Relaxed surfaces of IrRhCu2 (P4mm)

Miller indices refer to the conventional cell with roughly a = 2.7 Å, c = 7.2 Å. A slab's termination, or an adsorbate's site, needn't be the most stable one. Unless it was free, the lattice is the bulk crystal's, which may come from another functional.

A (001) slab (4 Cu, 2 Ir and 2 Rh atoms), relaxed in RPBE with the first 4 atoms held:
8
Lattice="2.7315 0 0 0 2.7315 0 0 0 27.1892" pbc="T T F"
Cu 1.366 1.366 5.991
Ir 0 0 7.786
Rh 1.366 1.366 9.625
Cu 0 0 11.496
Cu 1.366 1.366 13.193
Ir 0 0 15.067
Rh 1.366 1.366 16.901
Cu 0 0 18.704

A (001) slab with O added as an adsorbate (20 Cu, 10 Ir, 1 O and 10 Rh atoms), relaxed in RPBE with the first 20 atoms held:
41
Lattice="2.7315 5.463 0 -5.463 2.7315 0 0 0 27.1892" pbc="T T F"
Cu -1.366 1.366 5.991
Cu -4.097 4.097 5.991
Cu -1.366 4.097 5.991
Cu 1.366 4.097 5.991
Cu -1.366 6.829 5.991
Ir 0 0 7.786
Ir -2.731 2.731 7.786
Ir 0 2.731 7.786
Ir -2.731 5.463 7.786
Ir 0 5.463 7.786
Rh -1.366 1.366 9.625
Rh -4.097 4.097 9.625
Rh -1.366 4.097 9.625
Rh 1.366 4.097 9.625
Rh -1.366 6.829 9.625
Cu 0 0 11.496
Cu -2.731 2.731 11.496
Cu 0 2.731 11.496
Cu -2.731 5.463 11.496
Cu 0 5.463 11.496
Cu -1.372 1.365 13.196
Cu -4.091 4.098 13.196
Cu -1.365 4.091 13.196
Cu 1.366 4.097 13.198
Cu -1.366 6.835 13.196
Ir 0.002 0.01 15.066
Ir -2.731 2.731 15.085
Ir -0.002 2.721 15.066
Ir -2.721 5.461 15.066
Ir -0.01 5.465 15.066
Rh 1.366 4.097 16.821
Rh -1.348 1.382 16.924
Rh -4.115 4.081 16.924
Rh -1.382 4.115 16.924
Rh -1.35 6.811 16.924
Cu -2.731 2.731 18.705
Cu 0.037 2.77 18.781
Cu 0.039 5.426 18.781
Cu 2.695 5.424 18.781
Cu -2.77 5.5 18.781
O 1.366 4.097 19.632

A (001) slab with O added as an adsorbate (20 Cu, 10 Ir, 1 O and 10 Rh atoms), relaxed in RPBE with the first 20 atoms held:
41
Lattice="2.7315 5.463 0 -5.463 2.7315 0 0 0 27.1892" pbc="T T F"
Cu 0 0 5.986
Cu -2.731 2.731 5.986
Cu 0 2.731 5.986
Cu -2.731 5.463 5.986
Cu 0 5.463 5.986
Rh -1.366 1.366 7.788
Rh -4.097 4.097 7.788
Rh -1.366 4.097 7.788
Rh 1.366 4.097 7.788
Rh -1.366 6.829 7.788
Ir 0 0 9.623
Ir -2.731 2.731 9.623
Ir 0 2.731 9.623
Ir -2.731 5.463 9.623
Ir 0 5.463 9.623
Cu -1.366 1.366 11.496
Cu -4.097 4.097 11.496
Cu -1.366 4.097 11.496
Cu 1.366 4.097 11.496
Cu -1.366 6.829 11.496
Cu 0 0 13.199
Cu -2.731 2.736 13.197
Cu -0.004 2.732 13.197
Cu -2.727 5.463 13.197
Cu 0 5.459 13.197
Rh -1.372 1.374 15.063
Rh -4.089 4.103 15.063
Rh -1.366 4.097 15.085
Rh 1.357 4.091 15.063
Rh -1.36 6.82 15.063
Ir 0 0 16.805
Ir -2.712 2.708 16.931
Ir 0.024 2.751 16.931
Ir -2.755 5.444 16.931
Ir -0.019 5.487 16.931
Cu -1.366 4.097 18.699
Cu -1.312 1.325 18.772
Cu -4.138 4.043 18.772
Cu 1.406 4.151 18.772
Cu -1.42 6.869 18.772
O 0 0 19.697

A (001) slab with CO added as an adsorbate (1 C, 20 Cu, 10 Ir, 1 O and 10 Rh atoms), relaxed in RPBE with the first 20 atoms held:
42
Lattice="2.7315 5.463 0 -5.463 2.7315 0 0 0 27.1892" pbc="T T F"
Cu 0 0 5.986
Cu -2.731 2.731 5.986
Cu 0 2.731 5.986
Cu -2.731 5.463 5.986
Cu 0 5.463 5.986
Rh -1.366 1.366 7.788
Rh -4.097 4.097 7.788
Rh -1.366 4.097 7.788
Rh 1.366 4.097 7.788
Rh -1.366 6.829 7.788
Ir 0 0 9.623
Ir -2.731 2.731 9.623
Ir 0 2.731 9.623
Ir -2.731 5.463 9.623
Ir 0 5.463 9.623
Cu -1.366 1.366 11.496
Cu -4.097 4.097 11.496
Cu -1.366 4.097 11.496
Cu 1.366 4.097 11.496
Cu -1.366 6.829 11.496
Cu -2.729 2.729 13.199
Cu -0.002 2.733 13.199
Cu -2.729 5.465 13.199
Cu 0 5.463 13.201
Cu 2.73 5.461 13.199
Rh -1.365 1.364 15.073
Rh -4.097 4.097 15.061
Rh -1.366 4.098 15.073
Rh 1.364 4.097 15.073
Rh -1.364 6.829 15.073
Ir -5.444 2.745 16.906
Ir 0.014 2.713 16.906
Ir -2.745 2.75 16.906
Ir -2.75 5.449 16.906
Ir 0 5.463 16.903
Cu -1.39 1.371 18.69
Cu -1.341 4.092 18.69
Cu 1.371 4.122 18.69
Cu -1.371 6.804 18.69
Cu -4.097 4.096 18.875
C -4.098 4.1 20.716
O -4.1 4.105 21.87

A (001) slab with CO added as an adsorbate (1 C, 20 Cu, 10 Ir, 1 O and 10 Rh atoms), relaxed in RPBE with the first 20 atoms held:
42
Lattice="2.7315 5.463 0 -5.463 2.7315 0 0 0 27.1892" pbc="T T F"
Cu -1.366 1.366 5.991
Cu -4.097 4.097 5.991
Cu -1.366 4.097 5.991
Cu 1.366 4.097 5.991
Cu -1.366 6.829 5.991
Ir 0 0 7.786
Ir -2.731 2.731 7.786
Ir 0 2.731 7.786
Ir -2.731 5.463 7.786
Ir 0 5.463 7.786
Rh -1.366 1.366 9.625
Rh -4.097 4.097 9.625
Rh -1.366 4.097 9.625
Rh 1.366 4.097 9.625
Rh -1.366 6.829 9.625
Cu 0 0 11.496
Cu -2.731 2.731 11.496
Cu 0 2.731 11.496
Cu -2.731 5.463 11.496
Cu 0 5.463 11.496
Cu -1.368 1.367 13.198
Cu -4.096 4.1 13.198
Cu -1.366 4.097 13.199
Cu 1.365 4.095 13.198
Cu -1.363 6.828 13.198
Ir 0 0 15.069
Ir -2.734 2.735 15.075
Ir -0.003 2.729 15.075
Ir -2.728 5.465 15.075
Ir 0.002 5.46 15.075
Rh -1.353 1.35 16.904
Rh -4.113 4.085 16.904
Rh -1.366 4.097 16.903
Rh 1.382 4.11 16.904
Rh -1.378 6.845 16.904
Cu -2.707 2.724 18.695
Cu 0.007 2.756 18.695
Cu -2.739 5.438 18.695
Cu -0.025 5.47 18.695
Cu 0 0 18.878
C 0 0 20.725
O 0 0 21.879
